Relaxed structures from a DFT study of interstitial B at the metastable form of the coincidence interface of Al-terminated θ-CuAl2(001) with N-terminated WC-type TaN(0001)

They can include metastable forms and reference structures, such as a clean host or a free molecule. Learned potentials proposed many of the starting structures, and made any amorphous part.

A slab (Al70BCu35N60Ta45), relaxed in r2SCAN with the first 48 atoms held:
211
Lattice="6.0007 6.0007 0 -12.0015 6.0007 0 0 0 35.68" pbc="T T F"
Ta 0.406 1.334 13.439
Ta 2.379 3.336 13.401
Ta -6.038 5.78 13.444
Ta -8.828 6.54 13.379
Ta -4.007 7.711 13.428
Ta -4.772 10.523 13.443
Ta -2.414 2.139 13.466
Ta -5.202 2.934 13.484
Ta -0.398 4.147 13.478
Ta -3.206 4.921 13.535
Ta 4.409 5.306 13.467
Ta 1.585 6.112 13.48
Ta -1.187 6.921 13.515
Ta -6.847 8.548 13.485
Ta -2.041 9.744 13.464
N 0.813 2.938 14.83
N -1.954 3.702 14.824
N -4.922 4.561 14.791
N -7.68 5.395 14.809
N 0.007 5.747 14.82
N -10.389 6.131 14.807
N -2.795 6.582 14.825
N -5.625 7.399 14.766
N 2.019 7.687 14.844
N -8.499 8.133 14.788
N -3.623 9.255 14.849
N -1.195 0.928 14.883
N 2.797 4.888 14.87
N -6.329 10.164 14.871
N -0.79 8.56 15.039
Al -6.528 4.344 15.823
Al -5.279 8.895 15.844
Al -0.747 2.615 15.869
Al 3.145 6.457 15.865
Al -8.827 6.557 15.943
Al -2.45 8.074 15.897
Al -5.905 11.74 15.856
Al 2.391 3.307 15.981
Cu -4.434 6.116 15.994
Al 0.831 8.003 16.276
Cu -2.296 4.646 16.617
Al 0.194 5.395 16.667
Al -6.345 6.666 17.546
Al -4.558 4.31 17.619
Cu -1.106 0.701 17.705
Cu -2.805 2.608 17.842
Cu -3.472 9.281 17.811
Cu -8.476 8.254 17.87
B -7.238 6.967 6.006
N -8.264 7.991 6.344
N -7.597 5.578 6.355
N -5.852 7.324 6.359
N -1.271 0.994 6.513
N 0.786 2.998 6.505
N -2.043 3.789 6.532
N -4.857 4.584 6.546
N 2.728 4.941 6.509
N -0.08 5.805 6.54
N -10.449 6.203 6.518
N -2.908 6.597 6.515
N 1.938 7.769 6.531
N -0.87 8.634 6.512
N -3.684 9.41 6.467
N -6.48 10.173 6.524
Ta 0.363 1.362 7.56
Ta -2.438 2.161 7.593
Ta -5.232 2.934 7.591
Ta 2.459 3.266 7.567
Ta -0.397 4.134 7.574
Ta -3.211 4.956 7.595
Ta 4.361 5.36 7.568
Ta 1.59 6.122 7.575
Ta -1.253 6.978 7.567
Ta -4.085 7.771 7.553
Ta -2.047 9.808 7.551
Ta -4.827 10.55 7.56
Ta -5.97 5.694 7.654
Ta -8.913 6.524 7.668
Ta -6.801 8.637 7.676
N -1.216 0.936 9.141
N 0.794 2.941 9.12
N 2.785 4.932 9.124
N -7.617 5.325 9.123
N -5.605 7.342 9.127
N -8.418 8.144 9.126
N -0.803 8.525 9.147
N -3.595 9.318 9.113
N -2.007 3.731 9.155
N -4.801 4.527 9.169
N -0.005 5.731 9.151
N -10.429 6.131 9.162
N -2.8 6.526 9.15
N 1.993 7.73 9.154
N -6.412 10.148 9.171
Ta 0.384 1.335 10.546
Ta 2.386 3.339 10.533
Ta -8.81 6.53 10.541
Ta -4.001 7.723 10.541
Ta -2.002 9.722 10.543
Ta -2.409 2.132 10.569
Ta -5.207 2.928 10.578
Ta -0.41 4.135 10.562
Ta -3.204 4.928 10.586
Ta 4.39 5.336 10.559
Ta -6.007 5.731 10.559
Ta 1.591 6.133 10.564
Ta -1.204 6.929 10.572
Ta -6.809 8.534 10.562
Ta -4.807 10.527 10.551
N -1.211 0.931 11.994
N 0.785 2.933 11.977
N -2.015 3.738 12.023
N -4.813 4.536 12.024
N 2.797 4.938 11.991
N -7.615 5.329 11.98
N -0.011 5.74 12.016
N -10.427 6.134 11.971
N -2.799 6.519 12.02
N -5.622 7.347 11.981
N 1.986 7.738 12.016
N -8.417 8.144 11.969
N -0.81 8.538 12.018
N -3.604 9.327 11.981
N -6.409 10.138 11.999
Cu 1.271 1.341 17.721
Cu 2.111 6.446 18.09
Cu -0.432 3.442 18.181
Cu -6.977 3.912 18.22
Cu -3.821 6.728 18.235
Cu -6.105 9.142 18.188
Al -8.837 5.575 18.511
Al 3.82 4.665 18.9
Al -2.374 4.768 19.241
Al -1.72 7.691 19.209
Al -5.537 11.481 19.316
Al 1.674 2.989 19.613
Al 0.251 5.697 19.554
Al -4.452 2.562 19.73
Al -1.52 1.545 19.813
Al -5.616 5.471 19.813
Al -7.354 7.47 19.893
Al -4.383 8.655 19.916
Cu 2.406 6.387 20.608
Cu -9.63 6.653 20.573
Cu -6.584 3.387 20.684
Cu -0.572 3.614 20.678
Cu -3.519 6.444 20.701
Cu -6.532 9.599 20.666
Al 4.495 5.576 21.81
Al 0.402 1.525 21.907
Al -7.651 5.466 21.87
Al -1.528 5.563 21.95
Al -8.69 8.624 21.941
Al -4.5 10.518 21.922
Al -2.677 2.567 21.966
Al -4.54 4.384 22.007
Al 1.395 4.517 21.985
Al -5.643 7.388 21.954
Al 0.372 7.428 21.975
Al -2.609 8.513 21.95
Cu -6.658 3.467 23.124
Cu -0.593 3.526 23.115
Cu -9.601 6.507 23.132
Cu -3.566 6.472 23.109
Cu 2.389 6.5 23.14
Cu -6.57 9.543 23.133
Al 3.323 4.41 23.989
Al -7.506 7.414 24.069
Al -4.598 8.504 24.149
Al -5.717 11.675 24.125
Al -1.626 1.568 24.167
Al -5.662 5.49 24.208
Al -2.68 4.412 24.268
Al 1.448 2.436 24.426
Al -4.627 2.479 24.36
Al -8.753 4.476 24.384
Al 0.376 5.456 24.391
Al -1.573 7.4 24.365
Cu -6.698 3.387 25.568
Cu -0.589 3.412 25.59
Cu -3.661 6.598 25.565
Al 2.629 6.349 25.865
Al -6.656 9.767 25.889
Cu -6.007 7.179 26.142
Cu -0.771 0.841 26.321
Cu 2.872 3.926 26.281
Cu 0.238 7.167 26.274
Cu -2.879 2.797 26.374
Al -4.737 4.564 26.515
Al -10.464 5.745 26.541
Al -1.752 5.364 26.605
Al -8.441 7.648 26.557
Al -4.082 9.015 26.673
Al -7.671 5.156 26.826
Cu 1.167 2.306 26.985
Cu 0.802 4.911 27.16
Cu -2.01 7.795 27.23
Al -0.875 3.264 28.181
Al 4.035 5.366 28.165
Al -3.937 6.605 28.168
Al -0.057 8.888 28.249
Al 1.975 7.119 28.416
Al -6.495 8.028 28.514
Al 0.221 0.869 28.792
Al 2.801 3.078 28.756
Al -3.487 3.873 28.757
Al -0.583 6.22 28.821
Al -5.12 10.325 28.893
Al -8.961 6.352 28.98
Al -2.535 9.633 28.977
Al -6.187 5.372 29.141

A slab (Al70BCu35N60Ta45), relaxed in r2SCAN with the first 48 atoms held:
211
Lattice="6.0007 6.0007 0 -12.0015 6.0007 0 0 0 35.68" pbc="T T F"
Ta 0.406 1.334 13.439
Ta 2.379 3.336 13.401
Ta -6.038 5.78 13.444
Ta -8.828 6.54 13.379
Ta -4.007 7.711 13.428
Ta -4.772 10.523 13.443
Ta -2.414 2.139 13.466
Ta -5.202 2.934 13.484
Ta -0.398 4.147 13.478
Ta -3.206 4.921 13.535
Ta 4.409 5.306 13.467
Ta 1.585 6.112 13.48
Ta -1.187 6.921 13.515
Ta -6.847 8.548 13.485
Ta -2.041 9.744 13.464
N 0.813 2.938 14.83
N -1.954 3.702 14.824
N -4.922 4.561 14.791
N -7.68 5.395 14.809
N 0.007 5.747 14.82
N -10.389 6.131 14.807
N -2.795 6.582 14.825
N -5.625 7.399 14.766
N 2.019 7.687 14.844
N -8.499 8.133 14.788
N -3.623 9.255 14.849
N -1.195 0.928 14.883
N 2.797 4.888 14.87
N -6.329 10.164 14.871
N -0.79 8.56 15.039
Al -6.528 4.344 15.823
Al -5.279 8.895 15.844
Al -0.747 2.615 15.869
Al 3.145 6.457 15.865
Al -8.827 6.557 15.943
Al -2.45 8.074 15.897
Al -5.905 11.74 15.856
Al 2.391 3.307 15.981
Cu -4.434 6.116 15.994
Al 0.831 8.003 16.276
Cu -2.296 4.646 16.617
Al 0.194 5.395 16.667
Al -6.345 6.666 17.546
Al -4.558 4.31 17.619
Cu -1.106 0.701 17.705
Cu -2.805 2.608 17.842
Cu -3.472 9.281 17.811
Cu -8.476 8.254 17.87
N -1.285 1.008 6.515
N 0.716 3.008 6.51
N -2.081 3.806 6.535
N -4.876 4.602 6.535
N 2.718 5.01 6.513
N -7.678 5.402 6.508
N -0.08 5.806 6.534
N -10.485 6.207 6.499
N -2.878 6.602 6.536
N -5.68 7.404 6.512
N 1.92 7.806 6.534
N -8.482 8.209 6.498
N -0.877 8.601 6.533
N -3.679 9.405 6.512
N -6.485 10.209 6.506
Ta 0.368 1.355 7.565
Ta -2.43 2.154 7.592
Ta -5.227 2.951 7.6
Ta 2.369 3.357 7.561
Ta -0.429 4.154 7.59
Ta -3.226 4.951 7.605
Ta 4.369 5.357 7.573
Ta -6.029 5.753 7.578
Ta 1.571 6.155 7.591
Ta -8.831 6.555 7.553
Ta -1.227 6.951 7.603
Ta -4.029 7.754 7.579
Ta -6.83 8.556 7.566
Ta -2.028 9.753 7.578
Ta -4.831 10.555 7.564
N -1.212 0.933 9.141
N 0.786 2.935 9.135
N 2.791 4.938 9.14
N -7.603 5.324 9.136
N -10.412 6.129 9.124
N -5.606 7.33 9.14
N -8.407 8.135 9.125
N -3.603 9.326 9.14
N -6.409 10.132 9.134
N -2.01 3.733 9.162
N -4.803 4.528 9.163
N -0.008 5.734 9.162
N -2.801 6.525 9.165
N 1.991 7.733 9.161
N -0.803 8.526 9.162
Ta 0.388 1.331 10.542
Ta 2.391 3.334 10.535
Ta -8.81 6.53 10.525
Ta -6.809 8.534 10.547
Ta -4.809 10.529 10.542
Ta -2.409 2.132 10.571
Ta -5.208 2.931 10.581
Ta -0.411 4.133 10.568
Ta -3.208 4.929 10.588
Ta 4.394 5.333 10.554
Ta -6.007 5.731 10.555
Ta 1.593 6.134 10.57
Ta -1.205 6.93 10.585
Ta -4.005 7.725 10.554
Ta -2.004 9.727 10.557
N -1.211 0.93 11.993
N 0.785 2.931 11.978
N -2.016 3.737 12.025
N -4.814 4.538 12.027
N 2.799 4.939 11.992
N -7.615 5.333 11.98
N -0.01 5.74 12.019
N -10.423 6.135 11.968
N -2.799 6.518 12.026
N -5.626 7.348 11.982
N 1.987 7.739 12.019
N -8.414 8.142 11.964
N -0.809 8.538 12.023
N -3.607 9.33 11.986
N -6.409 10.135 11.997
Cu 1.284 1.333 17.734
Cu 2.146 6.441 18.122
Cu -0.438 3.444 18.165
Cu -6.978 3.893 18.199
Cu -3.831 6.728 18.241
Cu -6.101 9.146 18.197
Al -8.819 5.566 18.482
Al 3.848 4.662 18.908
Al -2.392 4.8 19.233
Al -1.734 7.679 19.202
Al -5.542 11.488 19.32
Al 0.244 5.704 19.547
Al 1.673 3.056 19.595
Al -1.605 1.496 19.817
Al -4.391 2.554 19.761
Al -5.594 5.463 19.8
Al -7.314 7.487 19.894
Al -4.409 8.626 19.919
Cu -9.625 6.709 20.463
Cu -6.555 3.349 20.643
Cu -0.617 3.613 20.618
Cu 2.376 6.36 20.699
Cu -6.534 9.609 20.702
Cu -3.549 6.457 20.755
Al -7.635 5.448 21.705
Al 0.348 1.476 21.754
Al 4.423 5.518 21.922
Al -1.567 5.57 21.943
Al -2.601 8.529 21.937
Al -4.516 10.505 21.903
Al -2.702 2.501 22.016
Al -4.491 4.394 21.98
Al 1.378 4.498 22.022
Al -5.643 7.42 22.046
Al 0.39 7.406 22.014
Al -8.694 8.655 21.956
Cu -0.665 3.533 23.024
Cu -9.6 6.515 23.009
Cu -6.59 3.48 23.07
Cu -3.598 6.521 23.205
Cu -6.618 9.504 23.192
Cu 2.395 6.431 23.274
Al -5.695 11.654 24.05
Al 1.292 2.456 24.068
Al -8.581 4.546 24.098
Al -7.539 7.325 24.085
Al -1.575 1.565 24.228
Al -5.598 5.457 24.188
Al -2.627 4.507 24.324
Al 0.265 5.539 24.34
Al -1.619 7.518 24.274
Al -4.567 8.661 24.335
Al -4.605 2.565 24.354
Al 3.332 4.287 24.387
Cu -0.541 3.532 25.524
Cu -6.646 3.523 25.581
Cu -3.676 6.6 25.72
Al 2.426 6.436 25.795
Al -9.588 6.507 25.932
Cu 0.021 1.132 26.123
Cu -2.779 2.763 26.196
Cu 1.793 3.037 26.335
Al -6.966 5.883 26.447
Al -7.689 8.584 26.421
Al -3.042 9.644 26.517
Al -6.001 10.686 26.546
Al -4.613 4.413 26.708
Cu -1.451 7.494 26.716
Cu -5.189 8.375 26.776
Al -1.935 5.068 27.046
Cu 0.595 5.306 26.958
Cu 3.347 4.693 27.154
Cu 1.02 7.94 27.209
B -5.056 6.415 27.423
Al -0.209 3.102 28.009
Al 4.142 6.852 27.989
Al -0.813 9.395 28.279
Al -3.321 7.397 28.376
Al -11.225 6.513 28.543
Al -8.597 5.676 28.573
Al -9.291 8.505 28.626
Al -3.155 3.062 28.698
Al -0.458 6.602 28.84
Al -6.565 7.546 28.797
Al -4.517 9.798 28.903
Al -7.147 10.302 29.042
Al -5.173 5.322 29.347
Al -2.493 5.288 29.834

A slab (Al70Cu35N60Ta45), relaxed in r2SCAN with the first 48 atoms held:
210
Lattice="6.0007 6.0007 0 -12.0015 6.0007 0 0 0 35.68" pbc="T T F"
Ta 0.406 1.334 13.439
Ta 2.379 3.336 13.401
Ta -6.038 5.78 13.444
Ta -8.828 6.54 13.379
Ta -4.007 7.711 13.428
Ta -4.772 10.523 13.443
Ta -2.414 2.139 13.466
Ta -5.202 2.934 13.484
Ta -0.398 4.147 13.478
Ta -3.206 4.921 13.535
Ta 4.409 5.306 13.467
Ta 1.585 6.112 13.48
Ta -1.187 6.921 13.515
Ta -6.847 8.548 13.485
Ta -2.041 9.744 13.464
N 0.813 2.938 14.83
N -1.954 3.702 14.824
N -4.922 4.561 14.791
N -7.68 5.395 14.809
N 0.007 5.747 14.82
N -10.389 6.131 14.807
N -2.795 6.582 14.825
N -5.625 7.399 14.766
N 2.019 7.687 14.844
N -8.499 8.133 14.788
N -3.623 9.255 14.849
N -1.195 0.928 14.883
N 2.797 4.888 14.87
N -6.329 10.164 14.871
N -0.79 8.56 15.039
Al -6.528 4.344 15.823
Al -5.279 8.895 15.844
Al -0.747 2.615 15.869
Al 3.145 6.457 15.865
Al -8.827 6.557 15.943
Al -2.45 8.074 15.897
Al -5.905 11.74 15.856
Al 2.391 3.307 15.981
Cu -4.434 6.116 15.994
Al 0.831 8.003 16.276
Cu -2.296 4.646 16.617
Al 0.194 5.395 16.667
Al -6.345 6.666 17.546
Al -4.558 4.31 17.619
Cu -1.106 0.701 17.705
Cu -2.805 2.608 17.842
Cu -3.472 9.281 17.811
Cu -8.476 8.254 17.87
N -1.286 1.008 6.515
N 0.716 3.008 6.51
N -2.082 3.806 6.535
N -4.877 4.603 6.535
N 2.717 5.011 6.513
N -7.678 5.402 6.508
N -0.08 5.806 6.534
N -10.485 6.207 6.499
N -2.878 6.602 6.536
N -5.68 7.405 6.512
N 1.92 7.806 6.534
N -8.483 8.209 6.498
N -0.877 8.601 6.533
N -3.679 9.405 6.512
N -6.485 10.209 6.506
Ta 0.368 1.355 7.565
Ta -2.43 2.154 7.592
Ta -5.227 2.952 7.6
Ta 2.369 3.357 7.561
Ta -0.429 4.154 7.59
Ta -3.226 4.952 7.605
Ta 4.369 5.357 7.573
Ta -6.029 5.753 7.578
Ta 1.571 6.155 7.591
Ta -8.831 6.555 7.553
Ta -1.227 6.951 7.602
Ta -4.029 7.754 7.578
Ta -6.831 8.556 7.566
Ta -2.028 9.753 7.578
Ta -4.832 10.555 7.564
N -1.212 0.933 9.141
N 0.786 2.935 9.135
N 2.791 4.938 9.14
N -7.603 5.325 9.136
N -10.412 6.129 9.124
N -5.606 7.33 9.14
N -8.407 8.135 9.125
N -3.603 9.326 9.14
N -6.409 10.132 9.134
N -2.01 3.733 9.162
N -4.803 4.528 9.163
N -0.008 5.734 9.161
N -2.801 6.525 9.165
N 1.991 7.733 9.161
N -0.803 8.527 9.162
Ta 0.388 1.331 10.542
Ta 2.391 3.334 10.535
Ta -8.81 6.53 10.525
Ta -6.809 8.534 10.547
Ta -4.809 10.529 10.542
Ta -2.409 2.132 10.571
Ta -5.207 2.931 10.581
Ta -0.411 4.133 10.568
Ta -3.208 4.929 10.588
Ta 4.394 5.333 10.554
Ta -6.007 5.731 10.555
Ta 1.593 6.134 10.57
Ta -1.205 6.93 10.585
Ta -4.005 7.725 10.554
Ta -2.004 9.727 10.557
N -1.211 0.93 11.994
N 0.785 2.931 11.978
N -2.016 3.737 12.025
N -4.814 4.538 12.027
N 2.799 4.939 11.992
N -7.615 5.332 11.98
N -0.01 5.74 12.019
N -10.423 6.135 11.968
N -2.798 6.518 12.026
N -5.626 7.348 11.982
N 1.987 7.739 12.019
N -8.415 8.142 11.964
N -0.809 8.538 12.023
N -3.606 9.33 11.986
N -6.409 10.135 11.997
Cu 1.287 1.33 17.741
Cu 2.14 6.444 18.121
Cu -0.432 3.439 18.162
Cu -6.974 3.898 18.201
Cu -3.825 6.727 18.24
Cu -6.11 9.151 18.194
Al -8.822 5.564 18.481
Al 3.84 4.665 18.905
Al -2.383 4.798 19.224
Al -1.727 7.689 19.207
Al -5.546 11.481 19.313
Al 1.671 3.057 19.602
Al 0.248 5.701 19.552
Al -1.612 1.497 19.819
Al -4.389 2.551 19.761
Al -5.594 5.471 19.801
Al -7.321 7.491 19.893
Al -4.419 8.629 19.914
Cu -9.636 6.708 20.456
Cu -0.622 3.612 20.62
Cu -6.543 3.363 20.651
Cu 2.374 6.358 20.705
Cu -3.54 6.462 20.735
Cu -6.543 9.611 20.703
Al -7.654 5.451 21.696
Al 0.343 1.48 21.761
Al 4.418 5.52 21.939
Al -1.552 5.572 21.931
Al -2.593 8.553 21.915
Al -4.525 10.507 21.896
Al -2.701 2.493 22.029
Al -4.487 4.399 21.987
Al 1.373 4.499 22.027
Al -5.655 7.416 22.039
Al 0.387 7.424 22.02
Al -8.705 8.658 21.953
Cu -0.668 3.532 23.037
Cu -9.605 6.514 22.997
Cu -6.589 3.524 23.085
Cu -3.581 6.527 23.153
Cu -6.63 9.504 23.192
Cu 2.381 6.438 23.288
Al 1.291 2.446 24.075
Al -8.607 4.541 24.107
Al -7.551 7.325 24.084
Al -5.677 11.646 24.064
Al -5.561 5.494 24.23
Al -1.609 7.556 24.237
Al -1.574 1.551 24.256
Al -2.633 4.509 24.313
Al 0.243 5.538 24.346
Al -4.601 8.621 24.318
Al -4.623 2.576 24.359
Al 3.322 4.294 24.388
Cu -0.569 3.523 25.546
Cu -6.654 3.591 25.593
Cu -3.623 6.608 25.636
Al 2.386 6.43 25.813
Al -9.513 6.487 25.964
Cu 0.11 1.138 26.114
Cu -2.84 2.763 26.167
Cu 1.808 3.112 26.308
Al -7.713 8.596 26.422
Al -6.783 6.054 26.528
Al -3.097 9.485 26.468
Al -5.946 10.654 26.548
Cu -1.422 7.475 26.674
Al -4.587 4.48 26.759
Cu -5.288 8.217 26.756
Cu 0.514 5.353 26.972
Al -1.968 5.042 27.055
Cu 3.389 4.724 27.159
Cu 1.003 7.944 27.256
Al -1.781 0.901 27.887
Al -0.129 3.098 28.019
Al -3.475 7.192 28.14
Al -0.839 9.416 28.21
Al -8.557 5.624 28.493
Al -11.17 6.478 28.531
Al -9.309 8.534 28.604
Al -3.149 3.03 28.695
Al -4.537 9.731 28.8
Al -0.584 6.611 28.875
Al -6.676 7.755 28.896
Al -7.105 10.484 29.078
Al -5.435 5.464 29.226
Al -2.719 5.308 29.803
